Relaxed structures from a DFT study of the reaction B-N + H2 → B-H + H-N of one molecule with one B-N bond in amorphous sp²-bonded BN

They can include metastable forms, forms that only their symmetry keeps from distorting, and reference structures, such as a clean host or a free molecule. Many lattices were held, and may come from another functional. Learned potentials proposed many of the starting structures, and made any amorphous part.

A cell of the film after the reaction (66 B, 2 H and 66 N atoms), relaxed in r2SCAN+rVV10:
134
Lattice="10.8452 0.2062 -0.0122 0.2051 10.6247 0.0853 -0.0116 0.0853 10.9186" pbc="T T T"
N 4.744 0.215 0.066
N 6.749 1.622 0.131
B 10.403 2.712 0.25
N 2.473 3.726 0.239
B 3.394 4.867 0.317
N 10.768 1.382 0.629
B 1.07 7.646 0.587
B 1.359 0.812 0.866
N 10.574 7.468 0.869
B 10.134 10.818 0.926
N 8.851 5.022 1.036
B 5.661 5.653 0.964
B 3.216 8.831 1.093
N 0.084 3.543 1.177
H 1.644 10.265 1.17
B 1.473 3.774 1.327
N 4.468 4.902 1.281
B 6.915 1.24 1.519
B 4.98 10.525 1.524
N 2.073 8.023 1.576
B 9.995 4.624 1.825
B 8.1 6.061 1.775
N 6.66 5.976 1.982
N 4.071 9.525 2.038
N 5.742 0.668 2.239
B 10.052 7.654 2.18
N 8.077 1.693 2.318
N 9.791 10.409 2.341
N 1.772 1.445 2.449
H 0.864 1.914 2.534
B 4.532 4.119 2.499
B 2.78 2.563 2.564
N 2.098 3.881 2.61
N 4.169 2.649 2.658
N 8.866 6.985 2.651
B 5.364 1.851 2.95
B 1.569 7.846 2.96
B 8.904 0.751 3.057
N 10.972 8.334 3.119
N 10.203 5.008 3.231
B 10.778 9.74 3.186
B 7.72 2.636 3.349
B 6.243 5.758 3.379
B 1.765 0.389 3.505
B 3.963 9.63 3.507
N 5.305 4.677 3.554
B 9.51 6.185 3.709
N 6.348 2.554 3.756
B 1.671 4.037 3.991
B 10.134 3.767 4.065
N 2.284 7.361 4.086
N 0.739 10.427 4.114
N 3.261 10.705 4.126
N 8.792 3.236 4.214
N 4.497 8.664 4.401
B 5.742 3.653 4.488
B 3.707 7.442 4.453
N 9.102 0.854 4.565
N 0.627 3.138 4.599
N 6.75 6.383 4.628
N 2.438 4.992 4.691
B 1.705 6.253 4.895
B 10.47 0.673 4.975
N 9.321 6.39 5.136
B 8.635 2.133 5.223
N 4.325 6.411 5.202
B 3.289 0.533 5.397
B 7.939 6.027 5.394
B 1.154 2.096 5.468
B 5.665 6.902 5.457
B 3.468 5.349 5.63
N 2.593 1.783 5.773
B 4.892 9.074 5.77
N 5.745 3.635 5.929
N 0.166 1.241 6.137
N 0.878 6.154 6.096
B 10.291 6.254 6.216
B 7.191 3.811 6.295
N 4.418 10.372 6.311
N 8 2.546 6.428
N 5.698 8.053 6.422
N 7.696 5.123 6.533
B 5.245 2.478 6.693
N 5.987 1.263 7.039
N 3.147 5.212 7.045
B 2.794 2.035 7.242
B 1.772 5.68 7.23
B 4.994 0.202 7.413
B 7.32 1.705 7.432
N 9.752 5.987 7.549
B 0.381 1.281 7.56
N 4.059 2.597 7.59
B 8.367 5.595 7.712
B 4.28 5.51 7.922
B 5.581 7.744 7.854
N 1.718 1.616 8.106
N 4.56 6.891 8.409
N 5.235 4.567 8.544
N 10.195 1.26 8.596
N 1.226 5.802 8.552
B 10.636 5.954 8.67
N 6.664 8.211 8.741
N 7.796 1.815 8.776
B 4.604 3.276 8.791
N 5.151 10.14 8.774
N 7.547 5.882 8.896
B 9.179 2.233 9.111
B 6.488 9.549 9.149
B 6.238 5.448 9.312
B 7.652 7.344 9.306
B 1.79 0.905 9.398
N 1.325 10.186 9.487
B 1.951 6.472 9.631
B 10.755 10.791 9.556
B 7.327 1.04 9.914
B 4.465 6.571 9.864
B 2.024 9.018 9.916
N 7.532 10.185 9.878
N 10.051 5.827 9.99
N 4.427 2.609 10.086
N 9.512 3.268 10.113
N 1.339 7.728 10.054
N 8.71 7.956 10.099
B 4.375 10.075 10.076
B 8.687 9.415 10.241
N 3.199 6.038 10.298
N 5.715 6.196 10.499
N 3.377 9.125 10.534
N 2.239 1.401 10.643
B 3.007 2.614 10.611
B 9.341 4.742 10.558
B 9.793 7.133 10.616
N 9.846 10.225 10.627
B 5.276 1.595 10.655

A cell of the film with the gas or its products, at a minimum along the reaction's path (66 B, 2 H and 66 N atoms), relaxed in r2SCAN+rVV10:
134
Lattice="10.8452 0.2062 -0.0122 0.2051 10.6247 0.0853 -0.0116 0.0853 10.9186" pbc="T T T"
N 4.683 0.235 0.058
N 6.719 1.599 0.092
B 10.352 2.643 0.211
N 2.437 3.731 0.222
B 3.328 4.886 0.322
N 10.743 1.287 0.588
B 0.975 7.71 0.564
N 10.507 7.444 0.844
B 1.325 1.137 0.88
B 5.606 5.61 0.948
B 10.076 10.745 0.902
N 8.816 4.955 0.998
N 10.892 3.682 1.111
H 6.764 8.613 1.148
B 3.141 8.903 1.091
B 1.436 3.686 1.325
N 4.393 4.901 1.287
B 6.895 1.22 1.482
B 4.943 10.528 1.516
N 1.932 8.199 1.562
B 8.056 5.977 1.745
B 9.966 4.556 1.784
H 7.072 8.741 1.816
N 6.621 5.892 1.958
N 4.022 9.546 2.036
N 5.739 0.644 2.216
N 1.928 1.205 2.193
B 9.978 7.597 2.161
N 8.06 1.692 2.265
N 9.681 10.34 2.287
B 2.806 2.384 2.459
B 4.464 4.087 2.496
N 4.178 2.607 2.626
N 2.081 3.7 2.592
N 8.809 6.899 2.623
B 5.375 1.834 2.919
B 1.471 7.883 2.945
B 8.848 0.721 3.008
N 10.865 8.285 3.119
B 10.678 9.695 3.142
N 10.192 4.948 3.185
B 7.713 2.628 3.308
B 1.696 0.388 3.367
B 6.191 5.713 3.358
N 5.244 4.644 3.545
B 3.875 9.668 3.505
N 6.348 2.544 3.727
B 9.476 6.108 3.671
B 10.127 3.708 4.024
B 1.662 3.938 3.957
N 2.214 7.333 4.019
N 0.667 10.399 3.994
N 2.952 0.106 4.051
N 8.78 3.201 4.185
B 3.634 7.444 4.403
N 4.4 8.681 4.387
N 9.048 0.81 4.514
B 5.706 3.62 4.463
N 0.601 3.081 4.577
N 2.394 4.961 4.614
N 6.693 6.354 4.606
B 1.645 6.209 4.825
B 10.429 0.623 4.894
N 9.274 6.319 5.093
N 4.261 6.408 5.137
B 8.592 2.09 5.178
B 3.212 0.526 5.401
B 1.119 2.042 5.435
B 7.888 5.983 5.36
B 5.6 6.886 5.419
B 3.416 5.333 5.564
N 2.551 1.787 5.78
B 4.804 9.059 5.758
N 5.692 3.605 5.904
N 0.83 6.116 6.042
N 0.139 1.155 6.077
B 10.245 6.203 6.173
B 7.144 3.768 6.264
N 4.336 10.35 6.313
N 7.949 2.5 6.381
N 5.622 8.031 6.394
N 7.65 5.079 6.503
B 5.181 2.457 6.67
N 5.918 1.238 7.005
N 3.1 5.206 6.988
B 2.731 2.048 7.232
B 1.729 5.681 7.184
B 4.928 0.183 7.395
B 7.257 1.671 7.384
B 0.312 1.241 7.499
N 9.709 5.95 7.512
N 4.004 2.586 7.585
B 8.321 5.561 7.678
B 5.515 7.721 7.828
B 4.225 5.501 7.878
N 1.626 1.64 8.078
N 4.492 6.876 8.392
N 10.121 1.213 8.533
N 5.182 4.563 8.505
N 1.186 5.834 8.513
B 10.596 5.939 8.633
N 7.732 1.796 8.729
N 6.603 8.186 8.712
B 4.563 3.275 8.764
N 5.1 10.132 8.764
N 7.495 5.86 8.858
B 9.119 2.193 9.057
B 6.435 9.528 9.114
B 6.187 5.429 9.281
B 7.603 7.32 9.26
B 1.683 0.947 9.367
N 1.275 10.21 9.484
B 10.695 10.776 9.525
B 1.894 6.498 9.613
B 4.409 6.546 9.848
N 7.491 10.163 9.822
B 7.277 1.016 9.868
B 1.978 9.044 9.907
N 10.009 5.791 9.955
N 1.285 7.758 10.042
N 8.667 7.927 10.045
N 4.405 2.619 10.068
N 9.473 3.209 10.075
B 4.334 10.084 10.067
B 8.637 9.384 10.188
N 3.134 6.058 10.302
B 9.314 4.693 10.525
N 5.657 6.153 10.479
N 3.318 9.163 10.533
N 2.145 1.47 10.613
B 5.244 1.598 10.636
B 2.994 2.645 10.58
B 9.738 7.098 10.582
N 9.793 10.188 10.586

A cell of the film after the reaction (66 B, 2 H and 66 N atoms), relaxed in r2SCAN+rVV10:
134
Lattice="10.8452 0.2062 -0.0122 0.2051 10.6247 0.0853 -0.0116 0.0853 10.9186" pbc="T T T"
N 4.752 0.218 0.063
N 6.761 1.623 0.133
B 10.381 2.686 0.212
H 3.283 6.857 0.193
N 2.534 3.661 0.261
B 3.369 4.844 0.404
N 10.764 1.331 0.587
B 0.947 7.814 0.602
B 1.351 1.16 0.865
N 10.507 7.498 0.89
B 10.103 10.786 0.891
N 8.858 4.986 1.025
B 5.723 5.529 1.011
N 0.101 3.516 1.12
B 3.09 9.038 1.103
B 1.49 3.693 1.338
N 4.485 4.862 1.321
B 6.935 1.232 1.514
B 4.993 10.53 1.526
N 1.901 8.321 1.596
B 10.012 4.58 1.8
B 8.104 5.993 1.794
N 6.678 5.887 2.036
N 4.034 9.588 2.04
N 5.787 0.632 2.238
N 1.959 1.244 2.18
B 9.993 7.628 2.213
N 8.097 1.708 2.291
N 9.72 10.361 2.273
B 2.852 2.41 2.466
B 4.543 4.062 2.541
N 2.137 3.741 2.611
N 4.224 2.595 2.678
N 8.841 6.915 2.673
B 8.882 0.723 3.014
B 5.415 1.807 2.969
B 1.478 7.915 2.975
B 10.71 9.725 3.142
N 10.221 4.954 3.205
N 10.878 8.312 3.175
B 1.726 0.431 3.357
B 7.75 2.619 3.352
B 6.254 5.695 3.425
B 3.883 9.699 3.507
N 5.32 4.614 3.591
B 9.526 6.12 3.704
N 6.389 2.502 3.79
B 10.167 3.714 4.041
B 1.731 3.96 3.987
N 2.249 7.294 3.988
N 0.703 10.435 3.983
N 2.977 0.147 4.052
N 8.825 3.19 4.222
B 3.674 7.436 4.363
N 4.392 8.7 4.378
N 9.075 0.788 4.521
B 5.755 3.592 4.515
N 0.648 3.101 4.578
N 2.453 4.941 4.72
N 6.763 6.346 4.659
B 10.462 0.633 4.89
B 1.71 6.212 4.866
N 9.353 6.332 5.129
N 4.33 6.417 5.092
B 8.632 2.064 5.205
B 3.227 0.547 5.41
B 1.147 2.06 5.434
B 7.971 5.966 5.393
B 5.657 6.907 5.415
B 3.495 5.381 5.628
B 4.797 9.072 5.745
N 2.569 1.801 5.793
N 5.737 3.609 5.954
N 0.153 1.183 6.068
N 0.918 6.187 6.1
B 10.335 6.226 6.206
B 7.199 3.737 6.29
N 4.336 10.355 6.322
N 7.972 2.454 6.406
N 5.64 8.063 6.365
N 7.762 5.023 6.501
B 5.191 2.47 6.707
N 5.908 1.24 7.049
N 3.214 5.381 7.071
B 2.728 2.095 7.237
B 1.82 5.791 7.263
B 4.931 0.166 7.409
B 7.261 1.656 7.416
B 0.297 1.31 7.487
N 9.796 5.946 7.534
N 3.997 2.632 7.593
B 8.414 5.535 7.672
B 5.62 7.763 7.785
B 4.338 5.584 8.002
N 1.6 1.732 8.075
N 10.092 1.283 8.507
N 4.734 6.909 8.514
N 5.234 4.548 8.553
N 1.247 5.875 8.584
N 6.741 8.217 8.634
B 10.66 5.952 8.67
N 7.721 1.81 8.765
B 4.583 3.275 8.782
N 7.579 5.849 8.824
N 5.119 10.087 8.774
B 9.106 2.245 9.072
B 6.477 9.534 9.117
B 7.713 7.322 9.203
B 1.661 0.995 9.336
B 6.304 5.305 9.291
N 1.231 10.274 9.41
B 10.664 10.834 9.482
B 1.838 6.541 9.758
B 7.297 1.029 9.91
B 1.916 9.133 9.898
N 7.496 10.171 9.869
N 10.062 5.825 9.991
B 5.165 7.004 9.951
N 8.726 7.949 10.035
N 4.453 2.577 10.06
N 9.481 3.255 10.091
N 1.245 7.849 10.076
B 4.325 10.116 10.073
B 8.661 9.405 10.198
B 9.34 4.737 10.547
N 5.918 5.96 10.536
N 2.166 1.451 10.592
B 3.054 2.589 10.587
B 9.783 7.134 10.607
H 4.963 7.956 10.616
N 3.214 9.323 10.556
N 9.802 10.24 10.573
B 5.299 1.588 10.653
N 2.899 6.11 10.652

A cell of the film with the gas or its products, at a minimum along the reaction's path (66 B, 2 H and 66 N atoms), relaxed in r2SCAN+rVV10:
134
Lattice="10.8452 0.2062 -0.0122 0.2051 10.6247 0.0853 -0.0116 0.0853 10.9186" pbc="T T T"
N 4.738 0.238 0.084
N 6.772 1.607 0.12
B 10.406 2.644 0.239
N 2.494 3.731 0.25
B 3.388 4.884 0.349
N 10.802 1.288 0.613
B 1.036 7.707 0.592
B 1.384 1.135 0.904
N 10.569 7.439 0.874
B 10.137 10.745 0.928
N 8.869 4.962 1.025
B 5.664 5.621 0.971
N 0.101 3.479 1.15
B 3.202 8.898 1.116
N 4.456 4.901 1.312
B 1.492 3.683 1.353
B 6.956 1.218 1.507
B 5.008 10.518 1.539
N 1.993 8.198 1.589
B 10.019 4.559 1.81
B 8.112 5.992 1.769
N 6.675 5.921 1.98
N 4.091 9.532 2.059
N 5.807 0.627 2.24
N 1.992 1.199 2.215
B 10.039 7.599 2.19
N 8.121 1.69 2.289
N 9.743 10.34 2.313
B 2.872 2.38 2.48
B 4.543 4.078 2.513
N 4.247 2.6 2.64
N 2.139 3.689 2.618
N 8.867 6.907 2.651
B 5.438 1.818 2.945
B 8.909 0.719 3.033
B 1.531 7.878 2.972
N 10.927 8.285 3.147
N 10.244 4.948 3.212
B 10.741 9.696 3.168
B 7.772 2.62 3.336
B 1.759 0.384 3.39
B 6.256 5.718 3.382
B 3.939 9.658 3.529
N 5.326 4.633 3.561
B 9.531 6.11 3.698
N 6.407 2.523 3.759
B 10.182 3.707 4.05
B 1.723 3.927 3.983
N 2.274 7.317 4.041
N 0.729 10.399 4.021
N 3.017 0.099 4.072
N 8.835 3.198 4.214
B 3.695 7.43 4.424
N 4.455 8.67 4.414
N 9.108 0.808 4.538
B 5.773 3.609 4.488
N 0.657 3.077 4.601
N 2.457 4.947 4.643
N 6.756 6.353 4.633
B 10.488 0.62 4.92
B 1.706 6.196 4.85
N 9.333 6.317 5.122
B 8.65 2.086 5.207
N 4.325 6.395 5.157
B 3.271 0.518 5.424
B 7.947 5.979 5.389
B 5.662 6.88 5.445
B 1.175 2.038 5.459
B 3.478 5.324 5.59
N 2.608 1.779 5.801
B 4.859 9.05 5.783
N 5.753 3.599 5.928
N 0.194 1.154 6.105
N 0.89 6.107 6.067
B 10.305 6.195 6.2
B 7.204 3.763 6.293
N 4.393 10.342 6.339
N 8.008 2.494 6.412
N 5.68 8.025 6.42
N 7.707 5.075 6.531
B 5.241 2.45 6.694
H 9.245 9.076 6.695
N 5.977 1.23 7.03
N 3.161 5.205 7.014
B 1.789 5.678 7.21
B 2.79 2.042 7.254
H 9.722 9.188 7.261
B 4.987 0.175 7.421
B 7.316 1.659 7.413
B 0.369 1.242 7.526
N 9.771 5.937 7.539
N 4.063 2.583 7.606
B 8.382 5.554 7.707
B 4.285 5.5 7.904
B 5.576 7.718 7.854
N 1.686 1.637 8.101
N 4.551 6.876 8.417
N 5.241 4.561 8.528
N 1.246 5.834 8.539
N 10.181 1.216 8.564
B 10.656 5.934 8.66
N 6.667 8.183 8.736
N 7.79 1.774 8.759
B 4.62 3.273 8.785
N 5.16 10.126 8.792
N 7.556 5.855 8.887
B 9.173 2.187 9.088
B 6.491 9.519 9.153
B 6.246 5.426 9.307
B 7.661 7.315 9.292
B 1.74 0.946 9.39
N 1.332 10.208 9.508
B 1.953 6.497 9.64
B 10.753 10.775 9.554
B 7.328 1.008 9.905
B 4.467 6.545 9.872
B 2.035 9.043 9.933
N 7.536 10.151 9.884
N 10.069 5.788 9.983
N 4.459 2.621 10.09
N 9.523 3.207 10.105
N 1.343 7.756 10.069
N 8.719 7.919 10.09
B 4.391 10.085 10.093
B 8.69 9.377 10.234
N 3.193 6.056 10.329
N 5.715 6.154 10.5
N 2.201 1.47 10.635
B 3.049 2.646 10.603
B 9.366 4.693 10.552
B 9.796 7.091 10.616
N 3.376 9.163 10.558
N 9.851 10.185 10.614
B 5.298 1.602 10.663

A cell of the film after the reaction (66 B, 2 H and 66 N atoms), relaxed in r2SCAN+rVV10:
134
Lattice="10.8452 0.2062 -0.0122 0.2051 10.6247 0.0853 -0.0116 0.0853 10.9186" pbc="T T T"
N 4.71 0.27 0.117
N 6.751 1.626 0.157
B 10.393 2.647 0.284
N 2.464 3.742 0.292
B 3.369 4.893 0.381
N 10.797 1.292 0.644
B 1.042 7.705 0.586
B 1.381 1.144 0.917
N 10.574 7.433 0.865
B 10.136 10.745 0.934
N 8.839 4.959 1.042
B 5.65 5.62 0.989
B 3.199 8.9 1.129
N 0.065 3.482 1.219
N 4.436 4.92 1.348
B 1.462 3.696 1.4
B 6.931 1.223 1.541
N 1.99 8.195 1.592
B 4.985 10.535 1.566
B 8.085 6.006 1.765
B 9.961 4.553 1.858
N 6.654 5.935 2.007
N 4.081 9.534 2.081
N 1.997 1.216 2.224
B 10.043 7.614 2.168
N 5.781 0.639 2.275
N 8.102 1.67 2.332
N 9.736 10.328 2.317
B 2.861 2.405 2.5
B 4.53 4.099 2.552
N 8.85 6.943 2.618
N 4.234 2.625 2.668
N 2.12 3.705 2.657
B 5.416 1.835 2.975
B 1.536 7.874 2.974
B 8.902 0.695 3.053
N 10.924 8.282 3.143
B 10.749 9.697 3.162
N 10.138 4.957 3.282
B 1.768 0.395 3.395
B 7.758 2.595 3.384
B 6.235 5.738 3.413
N 5.32 4.648 3.606
B 3.936 9.668 3.55
B 9.493 6.159 3.678
N 6.389 2.53 3.794
B 1.724 3.948 4.029
N 0.739 10.398 4.01
N 3.021 0.118 4.087
B 10.157 3.709 4.113
N 2.273 7.338 4.051
N 8.834 3.152 4.257
N 4.457 8.689 4.443
B 5.791 3.631 4.531
B 3.68 7.456 4.461
N 9.116 0.76 4.561
N 0.644 3.106 4.637
N 2.469 4.966 4.659
N 6.726 6.382 4.673
H 9.006 7.654 4.847
B 10.508 0.597 4.928
B 1.709 6.227 4.902
N 9.262 6.687 5.084
B 8.68 2.035 5.244
N 4.299 6.425 5.215
B 3.277 0.547 5.436
B 7.927 6.023 5.401
B 1.176 2.054 5.473
B 5.628 6.912 5.486
B 3.459 5.334 5.627
N 2.615 1.811 5.805
B 4.86 9.082 5.809
N 5.849 3.616 5.977
N 0.21 1.143 6.106
N 0.914 6.133 6.087
B 7.303 3.746 6.301
B 10.363 6.893 6.342
N 4.399 10.376 6.357
N 8.067 2.462 6.457
N 7.901 5.049 6.457
N 5.678 8.055 6.452
H 10.335 8.115 6.453
B 5.297 2.459 6.721
N 6.013 1.229 7.049
N 3.151 5.158 7.043
B 1.762 5.655 7.214
B 2.808 2.056 7.258
B 4.99 0.206 7.447
B 0.386 1.243 7.53
B 7.347 1.647 7.453
N 4.098 2.57 7.612
N 9.751 6.23 7.582
B 8.435 5.664 7.677
B 4.272 5.487 7.913
B 5.559 7.733 7.883
N 1.704 1.641 8.103
N 4.549 6.866 8.428
N 5.249 4.559 8.53
N 10.193 1.223 8.569
N 1.237 5.835 8.554
B 10.628 6.019 8.666
N 7.802 1.772 8.804
B 4.625 3.277 8.797
N 7.538 5.893 8.83
N 6.635 8.211 8.774
N 5.15 10.171 8.824
B 9.188 2.187 9.115
B 6.469 9.545 9.195
B 6.253 5.427 9.292
B 7.643 7.336 9.293
B 1.741 0.954 9.397
N 1.336 10.213 9.517
B 1.952 6.492 9.636
B 10.756 10.77 9.551
B 7.32 1.021 9.949
B 4.47 6.524 9.881
B 2.041 9.047 9.94
N 7.519 10.164 9.934
N 10.044 5.784 9.992
N 4.439 2.649 10.112
N 9.531 3.206 10.137
N 1.353 7.762 10.072
N 8.698 7.926 10.11
B 4.377 10.115 10.12
N 3.192 6.048 10.338
B 8.679 9.384 10.257
N 5.722 6.129 10.51
N 2.186 1.487 10.643
B 3.025 2.67 10.622
B 9.37 4.689 10.571
B 9.775 7.09 10.619
N 3.375 9.176 10.576
N 9.851 10.19 10.618
B 5.276 1.63 10.694
